Relaxed surfaces of Cu3Se2 (P-421m)

Miller indices refer to the conventional cell with roughly a = 6.4 Å, c = 4.3 Å. A slab's termination, or an adsorbate's site, needn't be the most stable one. Unless it was free, the lattice is the bulk crystal's, which may come from another functional.

A (001) slab (18 Cu and 12 Se atoms), relaxed in r2SCAN:
30
Lattice="6.3368 0 0 0 6.3368 0 0 0 25.0577" pbc="T T F"
Se 1.441 1.727 6.953
Se 4.896 4.61 6.953
Cu 5.492 2.324 7.531
Cu 0.844 4.013 7.531
Cu 0 0 8.121
Cu 3.168 3.168 8.121
Cu 2.167 1.001 9.166
Cu 4.17 5.335 9.166
Se 4.545 1.377 9.436
Se 1.791 4.96 9.436
Se 1.45 1.719 11.375
Se 4.887 4.618 11.375
Cu 5.415 2.247 11.506
Cu 0.922 4.09 11.506
Cu 0 0 12.529
Cu 3.168 3.168 12.529
Cu 2.247 0.922 13.552
Cu 4.09 5.415 13.552
Se 4.618 1.45 13.683
Se 1.719 4.887 13.683
Se 1.377 1.791 15.622
Se 4.96 4.545 15.622
Cu 5.335 2.167 15.891
Cu 1.001 4.17 15.891
Cu 0 0 16.936
Cu 3.168 3.168 16.936
Cu 2.324 0.844 17.526
Cu 4.013 5.492 17.526
Se 4.61 1.441 18.105
Se 1.727 4.896 18.105

A (301) slab (36 Cu and 24 Se atoms), relaxed in r2SCAN:
60
Lattice="6.3368 0 0 0 14.4229 0 0 0 24.5762" pbc="T T F"
Se 5.012 10.559 7.059
Se 5.213 3.411 7.307
Se 1.453 13.291 7.388
Se 1.546 6.096 7.482
Cu 3.2 11.85 7.605
Cu 3.297 4.631 7.713
Cu 5.451 12.79 7.844
Cu 5.532 5.667 7.885
Cu 0.961 11.096 8.215
Cu 0.994 3.971 8.408
Cu 3.267 9.446 8.373
Se 4.732 0.21 9.122
Se 4.636 7.438 9.125
Cu 3.988 2.575 9.163
Cu 5.502 9.772 9.367
Cu 2.212 7.141 9.51
Cu 0.856 14.333 9.468
Se 1.705 2.197 9.709
Se 1.477 9.517 9.909
Cu 3.082 13.028 9.926
Cu 6.299 7.713 10.901
Se 4.799 4.063 10.994
Se 4.571 11.266 11.037
Cu 4.043 6.359 11.232
Cu 5.359 13.583 11.201
Cu 0.843 3.793 11.326
Cu 2.197 11.178 11.525
Se 1.651 6.08 11.648
Se 1.379 13.446 11.687
Cu 3.122 2.475 11.773
Cu 6.29 11.651 12.804
Se 4.547 0.68 12.889
Se 4.819 8.046 12.928
Cu 5.366 2.948 13.051
Cu 0.875 7.767 13.344
Cu 4.012 10.334 13.25
Cu 2.19 0.544 13.375
Se 1.403 2.86 13.539
Se 1.631 10.063 13.582
Cu 3.13 6.413 13.675
Cu 6.251 1.099 14.65
Se 4.646 4.609 14.667
Se 4.873 11.929 14.867
Cu 5.38 6.985 15.067
Cu 4.025 14.216 15.108
Cu 2.334 4.354 15.209
Cu 0.819 11.551 15.413
Se 1.468 6.688 15.451
Se 1.564 13.916 15.454
Cu 0.099 4.68 16.203
Cu 4.163 10.155 16.168
Cu 4.129 3.03 16.361
Cu 2.282 1.337 16.732
Cu 2.363 8.459 16.691
Cu 0.129 9.495 16.864
Cu 0.032 2.277 16.972
Se 4.714 8.031 17.094
Se 4.621 0.835 17.189
Se 2.044 10.715 17.27
Se 1.843 3.567 17.517

A (101) slab (18 Cu and 12 Se atoms), relaxed in r2SCAN:
30
Lattice="6.3368 0 0 0 7.6686 0 0 0 23.0618" pbc="T T F"
Se 4.615 6.739 6.81
Se 4.656 2.908 7.004
Cu 3.275 4.935 7.379
Cu 2.53 2.751 8.031
Cu 0.226 6.944 8.005
Cu 5.457 4.768 8.34
Cu 4.296 0.82 8.381
Cu 0.029 2.411 8.751
Se 1.416 4.751 8.787
Se 1.802 0.702 8.861
Se 4.684 5.413 10.619
Se 4.923 1.595 10.707
Cu 3.228 7.446 10.699
Cu 2.29 5.066 11.016
Cu 0.944 1.205 11.111
Cu 4.112 3.473 11.951
Cu 5.458 7.281 12.045
Se 1.754 3.083 12.354
Cu 0.059 4.901 12.363
Se 1.516 6.934 12.443
Se 4.97 3.977 14.201
Cu 3.197 2.267 14.311
Se 4.584 7.595 14.274
Cu 1.128 3.858 14.681
Cu 2.289 7.579 14.721
Cu 5.698 1.927 15.031
Cu 3.394 5.403 15.057
Cu 0.107 7.412 15.682
Se 1.488 1.771 16.057
Se 1.447 5.608 16.252

A (102) slab (36 Cu and 24 Se atoms), relaxed in r2SCAN:
60
Lattice="6.3368 0 0 0 13.3893 0 0 0 26.4372" pbc="T T F"
Se 4.517 9.591 7.001
Se 4.608 0.029 7.794
Se 1.644 6.998 7.893
Cu 2.163 9.336 7.874
Cu 3.298 11.488 7.867
Cu 3.893 7.692 8.32
Cu 6.221 8.598 8.501
Cu 5.493 11.048 8.708
Se 4.717 3.809 8.963
Cu 0.221 13.31 8.99
Se 1.421 11.156 9.211
Cu 4.313 1.401 9.701
Cu 3.177 5.758 9.665
Cu 2.636 3.346 9.927
Se 1.81 1.137 10.147
Cu 1.004 7.015 10.243
Se 4.943 7.447 10.405
Cu 0.049 2.818 10.563
Cu 5.389 5.127 10.902
Se 4.679 11.143 11.108
Se 1.448 4.849 11.288
Cu 2.285 10.736 11.428
Cu 3.244 13.146 11.667
Se 1.729 8.452 12.06
Cu 4.102 8.984 12.058
Se 4.929 1.516 12.189
Cu 0.971 1.037 12.453
Cu 0.018 10.174 12.684
Cu 5.476 12.63 12.902
Se 4.672 5.172 13.211
Se 1.504 12.183 13.226
Cu 2.307 4.725 13.535
Cu 3.187 7.181 13.753
Cu 4.139 2.929 13.984
Se 1.76 2.449 14.248
Cu 0.933 8.371 14.379
Se 4.897 8.903 14.377
Cu 0.075 4.21 14.77
Cu 5.453 6.619 15.009
Se 4.617 12.506 15.15
Se 1.51 6.212 15.329
Cu 2.22 12.229 15.535
Cu 3.217 1.148 15.874
Se 1.775 9.909 16.032
Cu 4.173 10.34 16.195
Se 4.978 2.829 16.29
Cu 5.804 0.62 16.51
Cu 1.145 2.565 16.737
Cu 0.008 11.598 16.772
Se 4.59 6.2 17.226
Cu 3.389 4.046 17.448
Se 1.548 0.157 17.474
Cu 2.325 6.308 17.729
Cu 3.053 8.757 17.936
Cu 0.725 9.663 18.118
Se 4.812 10.358 18.544
Se 1.439 3.937 18.643
Cu 0.13 5.867 18.57
Cu 5.332 8.019 18.563
Se 1.348 7.764 19.437

A (201) slab (30 Cu and 20 Se atoms), relaxed in r2SCAN with the first 20 atoms held:
50
Lattice="6.3368 0 0 0 10.7127 0 0 0 27.4151" pbc="T T F"
Se 1.459 1.664 11.475
Se 4.878 6.872 11.678
Cu 0.919 6.469 12.051
Cu 3.168 5.09 12.179
Cu 0 10.446 12.179
Cu 4.087 9.067 12.307
Se 1.71 8.664 12.681
Se 4.627 3.159 12.883
Cu 2.249 2.924 13.38
Cu 5.418 5.382 13.533
Se 1.459 5.146 14.03
Se 4.878 10.354 14.232
Cu 0.919 9.951 14.606
Cu 0 3.216 14.734
Cu 3.168 8.572 14.734
Cu 4.087 1.837 14.862
Se 1.71 1.434 15.236
Se 4.627 6.642 15.438
Cu 2.249 6.406 15.935
Cu 5.418 8.864 16.088
Se 5.201 6.726 7.487
Cu 3.397 7.935 8.158
Se 1.695 9.479 8.487
Se 4.704 2.971 8.83
Cu 3.899 5.207 8.75
Cu 5.779 8.651 8.786
Cu 5.983 6.141 9.697
Cu 3.238 1.468 9.915
Cu 0.35 3.556 9.918
Cu 1.632 7.591 9.856
Se 1.942 5.229 10.076
Se 4.748 10.244 10.313
Cu 2.246 10.039 10.762
Cu 5.43 1.803 10.988
Se 1.48 8.65 16.563
Se 4.888 3.082 16.814
Cu 1.023 2.869 17.194
Cu 6.317 6.712 17.223
Cu 3.197 1.358 17.35
Cu 4.129 5.329 17.457
Se 1.796 5.039 17.879
Se 4.641 9.86 18.126
Cu 5.664 1.322 18.184
Cu 2.363 9.96 18.54
Se 1.524 1.474 19.169
Se 5.132 6.284 19.389
Cu 1.173 6.737 19.434
Cu 3.55 7.957 19.489
Cu 0.178 10.174 19.489
Se 1.62 8.682 20.59
